Relaxed point defects in NbKO2 (R3m)

Each is one defect in a periodic cell, named by the atoms that it adds and removes. Nearby atoms may have rearranged, and its site needn't be the most stable one. Unless it was free, the lattice is the bulk crystal's, which may come from another functional.

One interstitial Nb atom (K16Nb17O32, charge -1), loosely relaxed in r2SCAN:
65
Lattice="6.0056 -3.4673 -6.503 0 6.9346 -6.503 6.0056 3.4673 6.503" pbc="T T T"
K 5.971 3.435 -9.663
O 3.002 4.921 -7.942
O 5.972 0.024 -7.783
O 4.504 2.569 -7.783
O 6.019 5.196 -7.773
O 7.461 2.578 -7.737
O 9.009 5.254 -7.736
Nb 7.473 -0.849 -6.487
Nb 5.991 1.728 -6.483
Nb 9.009 1.719 -6.465
Nb 4.505 4.301 -6.486
Nb 7.492 4.345 -6.465
Nb 10.525 4.344 -6.465
Nb 3.003 6.935 -5.398
O 5.988 0.04 -5.198
O 4.525 2.574 -5.198
O 7.518 2.612 -5.187
O 6.01 5.203 -5.178
O 9.009 5.193 -5.19
O 7.219 -2.43 -5.027
O 3.003 4.873 -5.023
K 4.606 -0.922 -3.319
K 6.088 1.785 -3.272
K 3.003 1.852 -3.317
K 9.01 6.842 -3.273
K 7.523 -0.813 -3.162
K 9.009 1.748 -3.2
K 1.451 4.324 -3.159
K 4.555 4.324 -3.159
K 7.516 4.334 -3.199
K 10.501 4.334 -3.198
K 6.043 6.902 -3.16
K 3.004 6.934 -2.776
O 1.257 1.01 -1.438
O 4.749 1.01 -1.438
O 7.54 0.89 -1.281
O 10.478 0.889 -1.282
O 3.003 3.484 -1.268
O 6.04 3.491 -1.28
O 9.009 3.473 -1.305
O 7.507 6.036 -1.281
O 5.993 8.664 -1.27
O 4.552 6.045 -1.234
Nb 3.003 0.001 -1.032
Nb 6.037 0.021 0.016
Nb 9.009 0.02 0.019
Nb 11.981 0.021 0.016
Nb 4.539 2.619 0.016
Nb 7.524 2.612 0.008
Nb 10.493 2.612 0.008
Nb 6.022 5.195 0.021
Nb 9.008 5.187 0.008
Nb 7.506 7.768 0.017
O 7.546 0.87 1.303
O 10.471 0.87 1.304
O 3.003 3.473 1.323
O 6.024 3.507 1.305
O 9.009 3.474 1.32
O 7.486 6.042 1.306
O 4.494 6.079 1.316
O 6.001 8.67 1.326
O 4.793 1.036 1.476
K 7.407 2.546 3.183
K 5.924 5.253 3.231
K 4.49 2.655 3.341

One interstitial Nb atom (K16Nb17O32, charge -3), loosely relaxed in r2SCAN:
65
Lattice="6.0056 -3.4673 -6.503 0 6.9346 -6.503 6.0056 3.4673 6.503" pbc="T T T"
K 5.934 3.459 -9.646
O 5.69 0.193 -7.964
O 3.015 5.082 -7.862
O 4.444 2.626 -7.803
O 7.5 2.628 -7.786
O 5.956 5.185 -7.751
O 9.012 5.198 -7.779
Nb 7.292 -0.747 -6.887
Nb 5.949 1.771 -6.542
Nb 4.496 4.309 -6.493
Nb 7.506 4.322 -6.489
Nb 6 6.936 -6.45
Nb 3.018 6.825 -6.419
Nb 0.047 6.914 -6.449
O 5.867 0.086 -5.313
O 4.486 2.603 -5.172
O 7.502 2.592 -5.187
O 3.059 5.072 -5.188
O 6.023 5.186 -5.175
O 8.997 5.208 -5.219
O 1.521 7.086 -4.919
K 10.4 4.396 -3.309
K 4.499 -0.859 -3.247
K 3.007 1.73 -3.156
K 5.994 1.732 -3.241
K 4.556 4.326 -3.215
K 7.522 4.346 -3.239
K 1.478 4.389 -3.226
K 6.048 6.911 -3.181
K 9 6.914 -3.242
K 8.979 1.795 -3.146
K 3.102 6.824 -3.066
K 7.361 -0.782 -2.904
O 1.508 0.732 -1.35
O 6.114 3.516 -1.358
O 4.541 0.841 -1.258
O 10.483 0.859 -1.286
O 3.122 3.528 -1.347
O 8.959 3.502 -1.297
O 4.559 6.047 -1.267
O 7.525 6.056 -1.315
O 6.052 8.632 -1.268
O 7.501 0.914 -1.244
Nb 9.023 0.007 0.014
Nb 7.524 2.62 0.009
Nb 10.456 2.634 -0.044
Nb 6.05 5.209 0.01
Nb 8.988 5.209 0.022
Nb 4.512 7.795 -0.01
Nb 7.52 7.756 0.009
Nb 4.608 2.638 0.085
Nb 3.043 5.166 0.054
O 7.529 0.864 1.324
O 10.513 0.874 1.314
O 6.146 3.484 1.316
O 9.004 3.48 1.322
O 4.549 6.148 1.295
O 5.958 8.589 1.295
O 4.59 0.812 1.416
Nb 2.447 2.054 1.414
O 7.518 6.063 1.354
O 3.636 3.803 1.579
K 7.544 2.562 3.287
K 5.946 5.198 3.28
K 4.653 2.569 3.435

One interstitial Nb atom (K16Nb17O32, charge +2, atomic moments summing to 2.7 μB), loosely relaxed in r2SCAN:
65
Lattice="6.0056 -3.4673 -6.503 0 6.9346 -6.503 6.0056 3.4673 6.503" pbc="T T T"
K 5.974 3.438 -9.645
O 3.003 4.963 -7.912
O 5.986 0.019 -7.771
O 4.509 2.581 -7.772
O 5.994 5.209 -7.753
O 7.47 2.581 -7.721
O 9.009 5.248 -7.719
Nb 7.455 -0.826 -6.485
Nb 5.999 1.732 -6.481
Nb 9.009 1.722 -6.453
Nb 4.513 4.275 -6.484
Nb 7.493 4.344 -6.453
Nb 10.524 4.344 -6.453
Nb 3.003 6.939 -5.369
O 5.995 0.03 -5.214
O 4.523 2.584 -5.213
O 7.516 2.608 -5.188
O 5.978 5.218 -5.189
O 9.009 5.199 -5.19
O 7.274 -2.461 -5.053
O 3.003 4.938 -5.056
K 4.62 -0.93 -3.367
K 3.003 1.867 -3.37
K 6.079 1.779 -3.269
K 9.009 6.855 -3.266
K 9.009 1.744 -3.199
K 7.513 4.335 -3.199
K 10.505 4.336 -3.199
K 7.519 -0.819 -3.142
K 1.459 4.323 -3.143
K 4.548 4.323 -3.143
K 6.039 6.906 -3.143
K 3.003 6.938 -2.748
O 1.292 0.992 -1.413
O 4.715 0.993 -1.412
O 7.53 0.879 -1.27
O 10.487 0.879 -1.271
O 6.026 3.486 -1.269
O 9.009 3.472 -1.3
O 7.503 6.048 -1.269
O 6.018 8.676 -1.25
O 3.003 3.453 -1.249
O 4.542 6.049 -1.219
Nb 3.003 0.004 -1.127
Nb 6.066 0.031 0.018
Nb 9.009 0.014 0.023
Nb 11.951 0.031 0.018
Nb 4.557 2.642 0.018
Nb 7.528 2.614 -0.002
Nb 10.489 2.614 -0.002
Nb 6.013 5.2 0.022
Nb 9.009 5.183 -0.002
Nb 7.499 7.742 0.018
O 7.534 0.866 1.291
O 10.483 0.866 1.291
O 3.003 3.439 1.312
O 6.017 3.498 1.289
O 9.009 3.472 1.306
O 4.497 6.075 1.315
O 7.488 6.051 1.29
O 6.033 8.686 1.314
O 4.737 1.006 1.45
K 7.392 2.538 3.135
K 5.933 5.247 3.234
K 4.493 2.649 3.36

One interstitial Nb atom (K16Nb17O32, charge +4, atomic moments summing to 1 μB), loosely relaxed in r2SCAN:
65
Lattice="6.0056 -3.4673 -6.503 0 6.9346 -6.503 6.0056 3.4673 6.503" pbc="T T T"
K 5.97 3.441 -9.723
O 9.008 5.201 -7.882
O 5.949 0.044 -7.843
O 4.494 2.594 -7.798
O 7.476 2.58 -7.796
O 3.003 5.13 -7.831
O 5.969 5.174 -7.8
Nb 7.403 -0.841 -6.594
Nb 7.491 4.336 -6.551
Nb 3.001 6.836 -6.588
Nb 5.974 1.742 -6.532
Nb 9.009 1.783 -6.538
Nb 4.499 4.302 -6.533
O 6.003 -0.014 -5.263
O 4.496 2.597 -5.253
O 7.507 2.624 -5.272
O 3.001 5.205 -5.27
O 6.015 5.195 -5.268
O 9.008 5.197 -5.299
K 4.451 -0.893 -3.279
K 5.997 1.79 -3.279
K 1.473 4.299 -3.268
K 4.533 4.299 -3.268
K 7.535 4.355 -3.27
K 10.483 4.356 -3.27
K 9.009 6.896 -3.266
K 3.003 1.727 -3.249
K 9.009 1.803 -3.203
K 6.045 6.906 -3.218
K 7.255 -0.721 -3.02
K 3.003 6.677 -3.029
O 1.481 0.844 -1.314
O 4.524 0.844 -1.313
O 7.514 0.904 -1.297
O 10.503 0.904 -1.297
O 3.002 3.461 -1.288
O 6.063 3.511 -1.34
O 9.008 3.481 -1.299
O 4.536 6.047 -1.293
O 7.517 6.061 -1.295
O 6.041 8.641 -1.297
Nb 4.605 2.627 -0.093
Nb 6.057 -0.023 -0.044
Nb 9.009 0.003 -0.045
Nb 11.96 -0.023 -0.044
Nb 7.532 2.611 -0.029
Nb 10.484 2.611 -0.029
Nb 6.035 5.208 -0.029
Nb 9.007 5.193 -0.023
Nb 4.519 7.804 -0.048
Nb 7.511 7.77 -0.03
O 7.521 0.848 1.239
O 10.496 0.848 1.239
O 6.005 3.453 1.24
O 4.503 6.09 1.232
O 5.996 8.664 1.236
O 4.657 0.749 1.269
O 1.352 0.76 1.266
O 9.008 3.467 1.259
O 2.993 3.701 1.315
O 7.513 6.064 1.252
Nb 3.009 1.774 1.793
K 7.56 2.574 3.223
K 6.014 5.257 3.224
K 4.756 2.746 3.487

One interstitial Nb atom (K16Nb17O32, charge -2, atomic moments summing to 0.9 μB), loosely relaxed in r2SCAN:
65
Lattice="6.0056 -3.4673 -6.503 0 6.9346 -6.503 6.0056 3.4673 6.503" pbc="T T T"
K 5.929 3.461 -9.639
O 5.726 0.171 -7.946
O 4.464 2.615 -7.786
O 7.5 2.632 -7.781
O 3.019 5.095 -7.845
O 9.004 5.203 -7.774
O 5.947 5.194 -7.735
Nb 3 1.733 -6.479
Nb 5.981 1.759 -6.53
Nb 4.5 4.303 -6.484
Nb 7.5 4.329 -6.479
Nb 0.027 6.896 -6.462
Nb 9.012 6.943 -6.48
Nb 2.975 6.822 -6.431
Nb 5.975 6.952 -6.443
O 5.992 0.009 -5.316
O 4.504 2.587 -5.173
O 7.511 2.59 -5.188
O 3.049 5.077 -5.196
O 6.01 5.2 -5.17
O 8.997 5.209 -5.213
O 1.492 7.096 -4.934
K 10.414 4.389 -3.295
K 4.498 -0.857 -3.238
K 3.011 1.728 -3.182
K 5.994 1.731 -3.233
K 4.561 4.328 -3.223
K 7.523 4.345 -3.23
K 1.477 4.395 -3.242
K 6.03 6.92 -3.189
K 9.003 6.915 -3.231
K 8.976 1.795 -3.14
K 3.087 6.824 -3.066
K 7.353 -0.782 -2.869
O 1.509 0.719 -1.367
O 3.135 3.531 -1.362
O 4.523 0.853 -1.251
O 10.481 0.856 -1.281
O 6.107 3.506 -1.343
O 8.98 3.493 -1.284
O 4.558 6.054 -1.273
O 7.532 6.053 -1.314
O 6.045 8.628 -1.273
O 7.49 0.915 -1.231
Nb 1.339 2.684 -0.434
Nb 7.533 2.619 0.016
Nb 10.48 2.61 -0.033
Nb 3.048 5.193 0.04
Nb 6.055 5.212 0.005
Nb 4.51 7.796 -0.011
Nb 7.521 7.75 0.004
Nb 4.597 2.676 0.07
O 7.51 0.867 1.328
O 10.517 0.867 1.314
O 6.141 3.491 1.306
O 9.024 3.474 1.324
O 7.524 6.06 1.342
O 4.551 6.151 1.287
O 5.956 8.585 1.287
O 4.49 0.877 1.403
Nb 2.432 2.064 1.443
O 3.617 3.821 1.559
K 7.543 2.554 3.278
K 5.94 5.196 3.26
K 4.645 2.584 3.437

One interstitial O atom (K16Nb16O33, charge -2), loosely relaxed in r2SCAN:
65
Lattice="6.0056 -3.4673 -6.503 0 6.9346 -6.503 6.0056 3.4673 6.503" pbc="T T T"
K 5.848 3.46 -9.648
O 7.451 2.661 -7.853
O 9.008 5.272 -7.854
O 5.952 0.053 -7.844
O 4.454 2.556 -7.809
O 3.003 5.151 -7.82
O 5.994 5.236 -7.84
Nb 9.009 1.893 -6.597
Nb 7.509 4.375 -6.569
Nb 4.53 -0.863 -6.497
Nb 5.987 1.752 -6.527
Nb 4.51 4.288 -6.534
Nb 0.015 6.908 -6.458
Nb 5.99 6.907 -6.457
Nb 3.003 6.801 -6.314
O 7.502 2.677 -5.262
O 6.093 5.103 -5.256
O 9.008 5.235 -5.253
O 6.039 0.049 -5.219
O 4.509 2.587 -5.192
O 3.002 5.02 -5.228
O 1.344 7.145 -4.954
O 4.66 7.141 -4.953
K 7.529 -0.968 -3.413
K 7.547 4.319 -3.259
K 10.47 4.319 -3.258
K 1.438 4.429 -3.294
K 4.567 4.43 -3.294
K 9.009 6.947 -3.252
K 4.503 -0.806 -3.187
K 5.999 1.734 -3.187
K 9.008 1.742 -3.188
K 3.003 1.792 -3.173
K 3.002 6.926 -3.158
K 6.163 6.927 -3.145
O 3.002 3.647 -1.445
O 4.56 6.129 -1.351
O 7.49 0.883 -1.311
O 10.526 0.883 -1.311
O 6.059 3.521 -1.342
O 9.008 3.456 -1.281
O 7.558 6.023 -1.307
O 6.016 8.704 -1.337
O 1.568 0.88 -1.182
O 4.437 0.879 -1.182
Nb 1.596 2.787 -0.082
Nb 4.41 2.788 -0.082
Nb 4.502 7.842 -0.067
Nb 9.008 0.033 -0.031
Nb 7.481 2.605 0.005
Nb 6.024 5.22 -0.024
Nb 9.008 5.174 0.02
Nb 7.5 7.755 -0.031
O 3.004 1.684 1.034
O 3.003 3.879 1.237
O 4.509 6.144 1.241
O 5.918 8.571 1.248
O 7.521 0.881 1.304
O 10.495 0.881 1.304
O 5.972 3.516 1.285
O 9.008 3.461 1.322
O 7.501 6.054 1.311
K 4.481 2.497 3.089
K 7.508 2.661 3.316
K 6.012 5.201 3.316

One interstitial O atom (K16Nb16O33, charge -4), loosely relaxed in r2SCAN:
65
Lattice="6.0056 -3.4673 -6.503 0 6.9346 -6.503 6.0056 3.4673 6.503" pbc="T T T"
K 5.877 3.428 -9.649
O 5.922 0.06 -7.852
O 9.027 5.241 -7.86
O 4.446 2.579 -7.821
O 7.46 2.626 -7.838
O 2.997 5.16 -7.815
O 5.982 5.209 -7.839
Nb 7.519 4.359 -6.576
Nb 4.516 -0.869 -6.513
Nb 7.546 -0.658 -6.516
Nb 3.008 1.724 -6.477
Nb 5.96 1.769 -6.521
Nb 8.972 1.769 -6.464
Nb 4.505 4.299 -6.524
Nb 0.03 6.902 -6.456
Nb 6.004 6.907 -6.473
Nb 3.031 6.853 -6.328
O 7.431 2.751 -5.251
O 6.088 5.117 -5.259
O 9.026 5.226 -5.253
O 5.913 0.031 -5.234
O 4.498 2.602 -5.177
O 3.004 5.055 -5.218
O 1.378 7.209 -4.954
O 4.66 7.173 -4.96
O 8.423 0.502 -4.938
K 7.459 -1.032 -3.358
K 10.494 4.336 -3.263
K 1.461 4.403 -3.264
K 4.581 4.401 -3.264
K 7.602 4.377 -3.307
K 9.01 6.967 -3.251
K 4.499 -0.844 -3.208
K 6.074 1.699 -3.223
K 3.028 1.762 -3.152
K 9.056 1.808 -3.107
K 3.024 6.904 -3.137
K 6.129 6.936 -3.128
O 6.234 3.561 -1.458
O 2.975 3.614 -1.438
O 7.524 0.848 -1.321
O 10.555 0.857 -1.312
O 9.042 3.495 -1.291
O 4.549 6.092 -1.327
O 7.576 6.056 -1.317
O 6.019 8.697 -1.337
O 4.455 0.777 -1.246
O 1.567 0.887 -1.18
Nb 4.565 2.827 -0.268
Nb 6.044 5.182 -0.057
Nb 4.509 7.803 -0.052
Nb 9.028 0.008 -0.037
Nb 7.527 2.606 -0.028
Nb 7.502 7.761 -0.018
O 3.076 1.796 0.905
O 6.029 3.495 1.245
O 7.539 0.868 1.304
O 10.505 0.864 1.312
O 9.013 3.458 1.331
O 4.514 6.101 1.315
O 7.515 6.053 1.329
O 5.942 8.573 1.268
K 4.389 2.573 2.92
K 7.485 2.656 3.304
K 6.026 5.185 3.299

One interstitial O atom (K16Nb16O33, charge -1, atomic moments summing to 0.9 μB), loosely relaxed in r2SCAN:
65
Lattice="6.0056 -3.4673 -6.503 0 6.9346 -6.503 6.0056 3.4673 6.503" pbc="T T T"
K 5.873 3.449 -9.659
O 5.942 0.051 -7.839
O 4.46 2.566 -7.806
O 7.472 2.639 -7.844
O 3.002 5.154 -7.824
O 5.998 5.226 -7.838
O 9.008 5.248 -7.848
Nb 9.008 1.861 -6.568
Nb 7.509 4.365 -6.562
Nb 4.509 -0.865 -6.503
Nb 7.505 -0.703 -6.533
Nb 3.003 1.714 -6.486
Nb 5.984 1.758 -6.527
Nb 4.508 4.295 -6.532
Nb 0 6.903 -6.473
Nb 6.004 6.903 -6.472
Nb 3.003 6.798 -6.361
O 7.5 2.669 -5.259
O 6.075 5.118 -5.252
O 9.008 5.225 -5.253
O 6.015 0.044 -5.219
O 9.008 0.39 -5.221
O 4.508 2.591 -5.198
O 3.002 5.05 -5.223
O 4.668 7.249 -5.003
O 1.336 7.251 -5.004
K 7.533 -0.937 -3.344
K 7.54 4.331 -3.261
K 10.476 4.331 -3.261
K 1.459 4.398 -3.274
K 4.546 4.398 -3.274
K 9.009 6.943 -3.252
K 4.505 -0.819 -3.196
K 6.006 1.737 -3.199
K 3.003 1.77 -3.168
K 9.008 1.772 -3.182
K 3.002 6.924 -3.19
K 6.138 6.917 -3.156
O 7.495 0.874 -1.315
O 10.521 0.875 -1.315
O 6.07 3.519 -1.336
O 9.008 3.468 -1.284
O 3.002 3.565 -1.35
O 7.551 6.033 -1.303
O 4.539 6.107 -1.342
O 6.012 8.694 -1.335
O 1.528 0.888 -1.196
O 4.477 0.888 -1.196
Nb 4.502 7.832 -0.06
Nb 9.008 0.022 -0.032
Nb 7.502 2.602 0
Nb 4.506 2.765 -0.03
Nb 6.027 5.226 -0.025
Nb 7.502 7.762 -0.029
O 3.003 1.713 0.867
O 4.511 6.136 1.244
O 7.524 0.873 1.294
O 10.493 0.873 1.294
O 5.997 3.511 1.284
O 9.008 3.465 1.318
O 7.503 6.059 1.305
O 5.935 8.585 1.251
K 4.477 2.53 3.158
K 7.506 2.648 3.307
K 6.005 5.204 3.303

One interstitial O atom (K16Nb16O33, charge -3, atomic moments summing to 0.9 μB), loosely relaxed in r2SCAN:
65
Lattice="6.0056 -3.4673 -6.503 0 6.9346 -6.503 6.0056 3.4673 6.503" pbc="T T T"
K 5.873 3.43 -9.657
O 5.9 0.072 -7.853
O 9.024 5.245 -7.86
O 4.441 2.583 -7.818
O 7.467 2.628 -7.837
O 2.992 5.161 -7.815
O 5.995 5.206 -7.841
Nb 7.514 4.358 -6.576
Nb 4.501 -0.856 -6.51
Nb 7.455 -0.678 -6.503
Nb 3.003 1.73 -6.479
Nb 5.957 1.779 -6.524
Nb 8.977 1.796 -6.507
Nb 4.501 4.301 -6.528
Nb 0.016 6.9 -6.457
Nb 6.001 6.894 -6.47
Nb 3.014 6.84 -6.344
O 7.454 2.735 -5.256
O 6.09 5.107 -5.255
O 9.021 5.229 -5.255
O 5.904 0.065 -5.207
O 4.494 2.608 -5.174
O 2.997 5.055 -5.221
O 8.573 0.466 -5.053
O 1.372 7.212 -4.972
O 4.648 7.159 -4.967
K 7.481 -1.006 -3.377
K 10.484 4.34 -3.264
K 4.566 4.403 -3.257
K 7.595 4.377 -3.295
K 9.006 6.966 -3.252
K 4.499 -0.847 -3.203
K 6.064 1.719 -3.215
K 3.017 1.76 -3.151
K 1.474 4.389 -3.241
K 9.046 1.805 -3.136
K 3.012 6.909 -3.148
K 6.135 6.931 -3.138
O 3.02 3.55 -1.353
O 6.226 3.594 -1.427
O 4.471 0.772 -1.25
O 7.524 0.857 -1.322
O 10.541 0.866 -1.312
O 9.035 3.504 -1.293
O 4.542 6.092 -1.316
O 7.565 6.061 -1.303
O 6.002 8.695 -1.337
O 1.532 0.89 -1.184
Nb 4.681 2.711 -0.212
Nb 4.5 7.81 -0.053
Nb 9.023 0.013 -0.038
Nb 7.543 2.614 -0.028
Nb 6.039 5.223 -0.027
Nb 7.5 7.771 -0.02
O 3.068 1.781 0.837
O 7.533 0.873 1.296
O 10.498 0.871 1.304
O 6.062 3.511 1.266
O 9.011 3.473 1.334
O 4.509 6.106 1.283
O 7.51 6.067 1.33
O 5.932 8.572 1.267
K 4.411 2.537 2.967
K 7.49 2.658 3.312
K 6.018 5.19 3.313

K in place of one Nb atom (K17Nb15O32, charge +2), loosely relaxed in r2SCAN:
64
Lattice="6.0056 -3.4673 -6.503 0 6.9346 -6.503 6.0056 3.4673 6.503" pbc="T T T"
K 6.008 3.474 -12.96
K 6.009 3.472 -9.934
O 4.529 2.62 -7.837
O 7.488 2.62 -7.837
O 6.008 5.179 -7.834
O 2.917 5.253 -7.753
O 9.099 5.252 -7.754
O 6.008 -0.099 -7.747
Nb 3.022 1.748 -6.536
Nb 6.009 1.719 -6.543
Nb 8.993 1.748 -6.536
Nb 4.488 4.35 -6.543
Nb 7.528 4.351 -6.543
O 6.007 -0.09 -5.273
O 4.53 2.621 -5.263
O 7.486 2.622 -5.262
O 6.008 5.177 -5.263
O 2.921 5.25 -5.266
O 9.095 5.251 -5.266
K 6.009 1.726 -3.278
K 3.069 1.773 -3.284
K 8.948 1.773 -3.284
K 4.496 4.343 -3.275
K 7.521 4.344 -3.275
K 6.008 6.865 -3.282
K 4.485 -0.846 -3.19
K 7.531 -0.846 -3.191
K 1.51 4.311 -3.194
K 10.508 4.311 -3.194
K 3.036 6.945 -3.195
K 8.981 6.947 -3.194
O 4.562 0.899 -1.305
O 7.455 0.898 -1.306
O 1.763 1.014 -1.316
O 10.253 1.013 -1.316
O 3.055 3.504 -1.301
O 6.009 3.474 -1.344
O 8.962 3.504 -1.302
O 4.503 6.012 -1.299
O 7.512 6.012 -1.3
O 6.008 8.379 -1.314
Nb 6.008 -0.012 -0.032
Nb 3.122 0.126 -0.008
Nb 8.894 0.126 -0.008
Nb 4.558 2.633 -0.016
Nb 7.459 2.632 -0.017
Nb 1.668 2.651 -0.008
Nb 10.348 2.651 -0.008
Nb 6.008 5.154 -0.017
Nb 4.546 7.647 -0.008
Nb 7.469 7.646 -0.008
O 4.58 0.886 1.271
O 7.437 0.886 1.271
O 1.816 1.047 1.329
O 10.201 1.047 1.329
O 3.053 3.527 1.266
O 6.008 3.474 1.301
O 8.963 3.527 1.266
O 4.483 6.003 1.265
O 7.532 6.003 1.265
O 6.008 8.317 1.326
K 4.525 2.614 3.313
K 7.491 2.614 3.314
K 6.008 5.182 3.318

K in place of one Nb atom (K17Nb15O32, charge -4), loosely relaxed in r2SCAN:
64
Lattice="6.0056 -3.4673 -6.503 0 6.9346 -6.503 6.0056 3.4673 6.503" pbc="T T T"
K 6.007 3.469 -12.97
K 6.008 3.472 -9.976
O 4.511 2.608 -7.861
O 7.505 2.608 -7.86
O 6.009 5.198 -7.861
O 6.008 0.028 -7.819
O 3.027 5.189 -7.823
O 8.989 5.191 -7.824
Nb 4.509 4.336 -6.551
Nb 7.509 4.336 -6.551
Nb 6.007 1.741 -6.55
O 6.008 0.048 -5.217
O 4.523 2.617 -5.241
O 7.493 2.616 -5.241
O 3.045 5.182 -5.215
O 6.009 5.186 -5.244
O 8.971 5.182 -5.215
K 3.067 1.774 -3.268
K 6.009 1.753 -3.259
K 8.949 1.774 -3.268
K 4.521 4.332 -3.259
K 7.496 4.331 -3.259
K 6.008 6.866 -3.272
K 4.498 -0.826 -3.223
K 7.517 -0.826 -3.223
K 1.532 4.313 -3.221
K 10.484 4.314 -3.221
K 3.042 6.926 -3.225
K 8.975 6.927 -3.225
O 1.717 0.993 -1.383
O 10.299 0.993 -1.384
O 6.006 8.424 -1.39
O 4.557 0.908 -1.336
O 7.46 0.907 -1.336
O 3.063 3.499 -1.333
O 6.009 3.474 -1.332
O 8.953 3.499 -1.332
O 4.512 6.013 -1.336
O 7.504 6.012 -1.336
Nb 3.062 0.018 -0.014
Nb 6.008 0.019 -0.03
Nb 8.955 0.019 -0.012
Nb 1.548 2.641 -0.013
Nb 4.529 2.618 -0.002
Nb 7.488 2.616 -0.002
Nb 10.468 2.64 -0.011
Nb 3.017 5.199 -0.028
Nb 6.008 5.184 -0.003
Nb 8.999 5.2 -0.028
Nb 4.493 7.753 -0.013
Nb 7.521 7.751 -0.014
O 4.57 0.887 1.306
O 7.447 0.886 1.307
O 3.049 3.52 1.306
O 6.008 3.477 1.327
O 8.966 3.521 1.306
O 4.486 6.015 1.309
O 7.529 6.015 1.31
O 1.776 1.026 1.391
O 10.241 1.026 1.392
O 6.008 8.358 1.398
K 4.514 2.61 3.358
K 7.501 2.609 3.361
K 6.008 5.197 3.359

K in place of one Nb atom (K17Nb15O32, charge +1, atomic moments summing to 0.9 μB), loosely relaxed in r2SCAN:
64
Lattice="6.0056 -3.4673 -6.503 0 6.9346 -6.503 6.0056 3.4673 6.503" pbc="T T T"
K 6.009 3.476 -9.929
O 6.008 -0.105 -7.755
O 4.531 2.606 -7.842
O 7.485 2.606 -7.842
O 2.964 5.243 -7.774
O 6.008 5.179 -7.837
O 9.052 5.242 -7.774
K 6.009 -3.42 -6.453
Nb 6.008 1.705 -6.546
Nb 3.015 1.752 -6.536
Nb 4.495 4.34 -6.544
Nb 7.521 4.34 -6.544
O 6.008 -0.099 -5.272
O 4.535 2.608 -5.26
O 7.481 2.608 -5.26
O 6.008 5.174 -5.26
O 2.974 5.236 -5.249
O 9.042 5.236 -5.249
K 6.009 1.724 -3.275
K 3.07 1.774 -3.284
K 8.946 1.774 -3.284
K 4.506 4.341 -3.27
K 7.511 4.341 -3.27
K 6.008 6.871 -3.273
K 4.491 -0.84 -3.197
K 7.525 -0.839 -3.197
K 1.512 4.308 -3.207
K 10.505 4.308 -3.206
K 3.035 6.941 -3.2
K 8.982 6.942 -3.2
O 4.563 0.896 -1.31
O 7.454 0.895 -1.31
O 1.762 1.026 -1.324
O 10.255 1.025 -1.324
O 3.062 3.505 -1.305
O 6.008 3.471 -1.341
O 8.954 3.505 -1.305
O 4.506 6.021 -1.306
O 7.509 6.021 -1.307
O 6.007 8.408 -1.314
Nb 6.008 -0.007 -0.029
Nb 3.117 0.084 -0.008
Nb 8.901 0.083 -0.008
Nb 1.676 2.641 -0.011
Nb 4.558 2.627 -0.013
Nb 7.458 2.627 -0.013
Nb 10.34 2.64 -0.011
Nb 2.996 5.219 -0.033
Nb 6.008 5.166 -0.014
Nb 4.538 7.688 -0.009
Nb 7.477 7.688 -0.01
O 4.579 0.882 1.279
O 7.438 0.881 1.279
O 1.818 1.056 1.336
O 10.199 1.055 1.335
O 3.058 3.529 1.269
O 6.008 3.473 1.308
O 8.957 3.529 1.269
O 4.486 6.015 1.273
O 7.53 6.014 1.273
O 6.007 8.348 1.326
K 4.519 2.613 3.327
K 7.496 2.613 3.328
K 6.008 5.179 3.316

K in place of one Nb atom (K17Nb15O32, charge -3, atomic moments summing to 0.9 μB), loosely relaxed in r2SCAN:
64
Lattice="6.0056 -3.4673 -6.503 0 6.9346 -6.503 6.0056 3.4673 6.503" pbc="T T T"
K 6.008 3.476 -12.972
K 6.008 3.47 -9.982
O 4.513 2.612 -7.857
O 7.503 2.613 -7.857
O 6.008 5.195 -7.859
O 6.008 0.025 -7.815
O 3.012 5.202 -7.813
O 9.004 5.202 -7.813
Nb 7.509 4.339 -6.55
Nb 6.008 1.744 -6.549
Nb 4.507 4.339 -6.55
O 6.008 0.046 -5.221
O 4.523 2.62 -5.244
O 7.493 2.619 -5.245
O 3.03 5.195 -5.224
O 6.008 5.187 -5.246
O 8.986 5.195 -5.224
K 3.068 1.773 -3.268
K 6.009 1.751 -3.258
K 8.948 1.773 -3.268
K 4.517 4.333 -3.26
K 7.5 4.333 -3.26
K 6.008 6.867 -3.272
K 4.498 -0.83 -3.222
K 7.518 -0.83 -3.222
K 1.529 4.315 -3.218
K 10.487 4.315 -3.217
K 3.04 6.93 -3.22
K 8.977 6.931 -3.219
O 1.727 0.993 -1.366
O 10.289 0.993 -1.366
O 6.007 8.41 -1.362
O 4.558 0.902 -1.327
O 7.459 0.901 -1.326
O 3.058 3.499 -1.329
O 6.008 3.472 -1.33
O 8.958 3.498 -1.328
O 4.51 6.011 -1.33
O 7.507 6.011 -1.331
Nb 3.066 0.043 -0.013
Nb 6.008 0.01 -0.03
Nb 8.95 0.043 -0.013
Nb 1.551 2.642 -0.013
Nb 4.528 2.619 -0.003
Nb 7.488 2.618 -0.003
Nb 10.465 2.642 -0.013
Nb 3.011 5.197 -0.028
Nb 6.008 5.176 -0.002
Nb 9.005 5.197 -0.027
Nb 4.509 7.731 -0.012
Nb 7.507 7.73 -0.012
O 4.57 0.882 1.298
O 7.447 0.881 1.298
O 3.046 3.518 1.302
O 6.008 3.472 1.325
O 8.97 3.518 1.303
O 4.485 6.012 1.306
O 7.531 6.012 1.306
O 1.78 1.024 1.372
O 10.236 1.024 1.372
O 6.007 8.351 1.369
K 4.517 2.608 3.351
K 7.498 2.608 3.352
K 6.008 5.195 3.359
